Trigonal Zn3InAlS6 from first principles

Zn3InAlS6 was derived from Zn3InAlSe6 (R3; itself a constructed crystal) by replacing Se by S.

r2SCAN: meta-GGA DFT (our DFT code), gave the structure
HSE06: hybrid DFT (VASP), at the r2SCAN geometry
PBEsol: plane-wave DFT (our DFT code), relaxed for itself

Computing times, on virtual CPUs of a shared AMD EPYC server
Method | k-points | One run
r2SCAN (our DFT code) | 4×4×4 | 52 s on 1 CPU
PBEsol (our DFT code) | 4×4×4 | 26 s on 1 CPU
MN15-L (VASP) | 4×4×4 | not given
r2SCAN+D4 (our DFT code) | 4×4×4 | 30 s on 1 CPU
HSE06 (VASP) | 2×2×2 | not given
CAM-B3LYP (our DFT code) | 2×2×2 | 46 s on 1 CPU
HSE06+BSE (VASP) | 5×5×5 | not given
One run is the wall time to compute the 11-atom cell from scratch, at fixed geometry with those k-points, plus any analysis of its bands, orbitals and charges, which differs between methods. The time of a method with +BSE in its name includes its semilocal bands and screening, but not the run whose gap it borrows.

The formation energy's elemental references include the S8 molecule.

The crystal is trigonal (R3). Its primitive cell in fractional coordinates:
a, b, c = 7.311, 7.311, 7.311 Å; α, β, γ = 53.9°, 53.9°, 53.9°
Al 0.835 0.835 0.835
Zn 0.3133 0.6929 0.9947
Zn 0.6929 0.9947 0.3133
Zn 0.9947 0.3133 0.6929
S 0.7107 0.7107 0.7107
S 0.366 0.366 0.366
S 0.0511 0.0511 0.0511
S 0.889 0.1883 0.5477
S 0.1883 0.5477 0.889
S 0.5477 0.889 0.1883
In 0.4983 0.4983 0.4983

At 0 K, r2SCAN finds no imaginary vibration at the zone centre.

Property | r2SCAN | HSE06 | PBEsol
Band gap (eV) | 2.51 | 3.16 | 1.94
Formation energy (eV/atom) | −0.995 | n/a | −0.814
Volume per atom (Å³) | 21.54 | n/a | 20.99
Mean static permittivity | 8.6 | n/a | 9.2
Bulk modulus (GPa) | n/a | n/a | 49
Harmonic-mean electron mass (m_e) | 0.256 | n/a | 0.221

In r2SCAN the gap is direct; the valence edge is mainly S p. CAM-B3LYP typically makes a semiconductor's gap 2.5 eV too wide. The hybrid CAM-B3LYP in our DFT code disagrees on the band gap, giving 5.94 eV. Excitons were added by the Bethe-Salpeter equation (HSE06+BSE, in VASP), on r2SCAN bands moved rigidly to the gap of HSE06. The equation's k-mesh and limited bands can put its refractive index 5% off, or 10% near the absorption edge. HSE06's gap is often 1 to 3 eV too narrow in a wide-gap crystal, and about 1 eV in a thin film, which puts the excitons too low by as much, and an index up to 15% too high. In HSE06+BSE, the mean refractive index at 589 nm is 2.54.